Relaxed structures from a DFT study of MeCHO adsorbed on bare α-MoO3(010)

They can include metastable forms and reference structures, such as a clean host or a free molecule. Learned potentials proposed many of the starting structures, and made any amorphous part.

A slab (C2H4Mo18O55), relaxed in r2SCAN+rVV10 with the first 27 atoms held:
79
Lattice="11.0355 0 0 0 11.7096 0 0 0 27" pbc="T T F"
O 2.753 3.767 5
O 6.432 3.767 5
O 10.111 3.767 5
O 2.753 7.671 5
O 6.432 7.671 5
O 10.111 7.671 5
O 2.753 11.574 5
O 6.432 11.574 5
O 10.111 11.574 5
Mo 2.754 3.602 6.657
Mo 6.432 3.602 6.657
Mo 10.111 3.602 6.657
Mo 2.754 7.505 6.657
Mo 6.432 7.505 6.657
Mo 10.111 7.505 6.657
Mo 2.754 11.409 6.657
Mo 6.432 11.409 6.657
Mo 10.111 11.409 6.657
O 2.754 1.868 6.876
O 6.432 1.868 6.876
O 10.111 1.868 6.876
O 2.754 5.771 6.876
O 6.432 5.771 6.876
O 10.111 5.771 6.876
O 2.754 9.674 6.876
O 6.432 9.674 6.876
O 10.111 9.674 6.876
O 0.915 3.901 7.192
O 4.593 3.9 7.194
O 8.271 3.901 7.191
O 0.911 7.805 7.203
O 4.593 7.803 7.184
O 8.275 7.805 7.203
O 0.912 11.702 7.198
O 4.593 11.708 7.189
O 8.275 11.702 7.197
O 2.759 0.003 9.013
O 6.427 0.002 9.014
O 2.755 3.894 9.028
O 6.432 3.894 9.028
O 10.111 3.894 9.019
O 2.759 7.797 9
O 6.428 7.797 9.002
O 10.111 7.804 9.063
O 10.111 11.697 9.078
O 0.908 2.024 9.31
O 4.593 2.031 9.346
O 8.279 2.023 9.309
O 0.913 5.922 9.329
O 4.593 5.927 9.333
O 8.274 5.922 9.331
O 4.593 9.834 9.331
O 0.954 9.835 9.377
O 8.233 9.836 9.376
Mo 4.593 8.099 9.546
Mo 0.923 0.296 9.579
Mo 4.593 0.295 9.557
Mo 8.264 0.295 9.58
Mo 0.914 4.191 9.554
Mo 4.593 4.194 9.564
Mo 8.272 4.191 9.554
Mo 0.924 8.1 9.574
Mo 8.263 8.101 9.575
O 4.592 0.119 11.215
O 1.024 0.202 11.24
O 8.165 0.202 11.241
O 0.906 4.022 11.214
O 4.593 4.038 11.224
O 8.28 4.02 11.214
O 1.048 7.864 11.221
O 4.592 7.931 11.206
O 8.145 7.869 11.222
O 10.114 9.874 11.494
C 10.165 9.691 12.689
H 10.208 8.654 13.081
H 10.095 0.045 13.246
C 10.183 10.774 13.706
H 0.08 10.705 14.274
H 9.374 10.609 14.423

A slab (C2H4Mo18O55), relaxed in r2SCAN+rVV10 with the first 27 atoms held:
79
Lattice="11.0355 0 0 0 11.7096 0 0 0 27" pbc="T T F"
O 2.753 3.767 5
O 6.432 3.767 5
O 10.111 3.767 5
O 2.753 7.671 5
O 6.432 7.671 5
O 10.111 7.671 5
O 2.753 11.574 5
O 6.432 11.574 5
O 10.111 11.574 5
Mo 2.754 3.602 6.657
Mo 6.432 3.602 6.657
Mo 10.111 3.602 6.657
Mo 2.754 7.505 6.657
Mo 6.432 7.505 6.657
Mo 10.111 7.505 6.657
Mo 2.754 11.409 6.657
Mo 6.432 11.409 6.657
Mo 10.111 11.409 6.657
O 2.754 1.868 6.876
O 6.432 1.868 6.876
O 10.111 1.868 6.876
O 2.754 5.771 6.876
O 6.432 5.771 6.876
O 10.111 5.771 6.876
O 2.754 9.674 6.876
O 6.432 9.674 6.876
O 10.111 9.674 6.876
O 0.915 3.9 7.194
O 4.592 3.901 7.192
O 8.272 3.901 7.191
O 0.915 7.803 7.184
O 4.597 7.805 7.203
O 8.268 7.805 7.203
O 0.915 11.708 7.189
O 4.596 11.702 7.198
O 8.268 11.702 7.197
O 2.748 0.003 9.013
O 10.116 0.003 9.013
O 2.753 3.894 9.028
O 6.432 3.894 9.02
O 10.111 3.894 9.028
O 2.749 7.797 9.001
O 10.115 7.797 9.001
O 6.432 7.804 9.063
O 6.432 11.697 9.078
O 0.915 2.031 9.346
O 4.6 2.024 9.31
O 8.265 2.024 9.309
O 0.915 5.927 9.332
O 4.595 5.922 9.329
O 8.27 5.922 9.33
O 0.915 9.834 9.33
O 4.554 9.836 9.377
O 8.31 9.836 9.376
Mo 0.915 8.099 9.546
Mo 0.914 0.295 9.556
Mo 4.585 0.296 9.579
Mo 8.279 0.295 9.579
Mo 0.915 4.194 9.563
Mo 4.594 4.191 9.554
Mo 8.271 4.191 9.554
Mo 4.584 8.101 9.575
Mo 8.28 8.101 9.575
O 0.915 0.119 11.215
O 4.484 0.202 11.24
O 8.379 0.202 11.24
O 0.914 4.039 11.224
O 4.602 4.022 11.214
O 8.263 4.021 11.214
O 0.915 7.931 11.205
O 4.462 7.866 11.222
O 8.401 7.867 11.222
O 6.431 9.874 11.491
C 6.417 9.689 12.686
H 6.406 8.651 13.078
H 6.438 0.045 13.242
C 6.412 10.772 13.704
H 5.519 10.666 14.328
H 7.269 10.639 14.371

A slab (C2H4Mo18O55), relaxed in r2SCAN+rVV10 with the first 27 atoms held:
79
Lattice="11.0355 0 0 0 11.7096 0 0 0 27" pbc="T T F"
O 2.753 3.767 5
O 6.432 3.767 5
O 10.111 3.767 5
O 2.753 7.671 5
O 6.432 7.671 5
O 10.111 7.671 5
O 2.753 11.574 5
O 6.432 11.574 5
O 10.111 11.574 5
Mo 2.754 3.602 6.657
Mo 6.432 3.602 6.657
Mo 10.111 3.602 6.657
Mo 2.754 7.505 6.657
Mo 6.432 7.505 6.657
Mo 10.111 7.505 6.657
Mo 2.754 11.409 6.657
Mo 6.432 11.409 6.657
Mo 10.111 11.409 6.657
O 2.754 1.868 6.876
O 6.432 1.868 6.876
O 10.111 1.868 6.876
O 2.754 5.771 6.876
O 6.432 5.771 6.876
O 10.111 5.771 6.876
O 2.754 9.674 6.876
O 6.432 9.674 6.876
O 10.111 9.674 6.876
O 0.92 3.889 7.19
O 4.592 3.878 7.203
O 8.267 3.891 7.184
O 0.918 7.8 7.184
O 4.593 7.816 7.193
O 8.267 7.801 7.186
O 0.922 11.7 7.171
O 8.264 11.696 7.156
O 4.595 0.02 7.305
O 2.726 11.674 8.925
O 10.118 0.021 9.043
O 2.785 3.89 9.025
O 6.399 3.892 9.026
O 10.114 3.925 9.027
O 10.108 7.803 9.023
O 2.763 7.867 9.024
O 6.419 7.867 9.028
O 6.456 11.672 8.959
O 8.262 2.016 9.347
Mo 4.589 0.188 9.363
O 0.922 2.001 9.363
O 0.947 5.901 9.372
O 8.239 5.895 9.367
O 4.592 5.954 9.352
O 0.899 9.821 9.351
O 8.286 9.823 9.368
Mo 0.925 0.229 9.548
O 4.591 9.868 9.52
Mo 8.268 0.24 9.576
O 4.598 1.905 9.56
Mo 0.918 4.136 9.581
Mo 8.27 4.128 9.584
Mo 4.594 4.205 9.585
Mo 0.913 8.049 9.579
Mo 4.59 8.041 9.613
Mo 8.27 8.052 9.58
O 1.104 0.066 11.228
O 8.201 0.116 11.242
O 0.919 3.99 11.241
O 8.273 3.995 11.246
O 4.591 4.07 11.248
O 0.93 7.939 11.244
O 8.247 7.927 11.245
O 4.579 7.872 11.274
O 4.417 0.059 11.409
H 2.321 11.041 12.132
H 6.142 10.036 12.344
C 4.221 10.908 12.301
O 3.03 10.567 12.656
C 5.349 10.306 13.042
H 5.028 9.449 13.624
H 5.76 11.077 13.701

A slab (C2H4Mo18O55), relaxed in r2SCAN+rVV10 with the first 27 atoms held:
79
Lattice="11.0355 0 0 0 11.7096 0 0 0 27" pbc="T T F"
O 2.753 3.767 5
O 6.432 3.767 5
O 10.111 3.767 5
O 2.753 7.671 5
O 6.432 7.671 5
O 10.111 7.671 5
O 2.753 11.574 5
O 6.432 11.574 5
O 10.111 11.574 5
Mo 2.754 3.602 6.657
Mo 6.432 3.602 6.657
Mo 10.111 3.602 6.657
Mo 2.754 7.505 6.657
Mo 6.432 7.505 6.657
Mo 10.111 7.505 6.657
Mo 2.754 11.409 6.657
Mo 6.432 11.409 6.657
Mo 10.111 11.409 6.657
O 2.754 1.868 6.876
O 6.432 1.868 6.876
O 10.111 1.868 6.876
O 2.754 5.771 6.876
O 6.432 5.771 6.876
O 10.111 5.771 6.876
O 2.754 9.674 6.876
O 6.432 9.674 6.876
O 10.111 9.674 6.876
O 8.263 11.705 7.149
O 0.92 -0.001 7.15
O 0.92 3.892 7.192
O 4.593 3.878 7.217
O 8.267 3.894 7.186
O 0.917 7.804 7.18
O 4.593 7.801 7.204
O 8.268 7.805 7.182
O 4.597 0.006 7.295
O 2.658 11.68 8.946
O 10.119 0.014 9.01
O 2.76 3.885 9.029
O 6.425 3.889 9.029
O 10.115 3.921 9.023
O 10.11 7.776 9.011
O 2.733 7.868 9.021
O 6.449 7.869 9.027
O 6.517 11.679 9.001
Mo 4.581 0.122 9.348
O 8.253 5.918 9.346
O 0.893 2.016 9.382
O 8.295 2.033 9.355
O 0.935 5.922 9.351
O 4.592 5.923 9.401
O 0.851 9.837 9.352
O 8.338 9.839 9.369
O 4.598 1.872 9.455
O 4.591 9.871 9.465
Mo 0.91 0.27 9.571
Mo 8.28 0.285 9.586
Mo 4.594 4.144 9.583
Mo 0.918 4.182 9.572
Mo 8.271 4.176 9.574
Mo 4.589 7.971 9.621
Mo 0.91 8.089 9.566
Mo 8.273 8.092 9.568
O 0.922 4.031 11.234
O 4.592 3.967 11.239
O 8.266 4.033 11.236
O 0.936 7.943 11.23
O 8.242 7.931 11.232
O 1.036 0.078 11.251
O 8.246 0.134 11.253
O 4.572 7.892 11.283
O 4.221 0.071 11.39
H 6.061 10.095 12.193
C 4.145 10.97 12.337
H 2.262 11.128 12.353
O 2.993 10.684 12.859
C 5.341 10.367 12.964
H 5.081 9.512 13.578
H 5.811 11.139 13.58
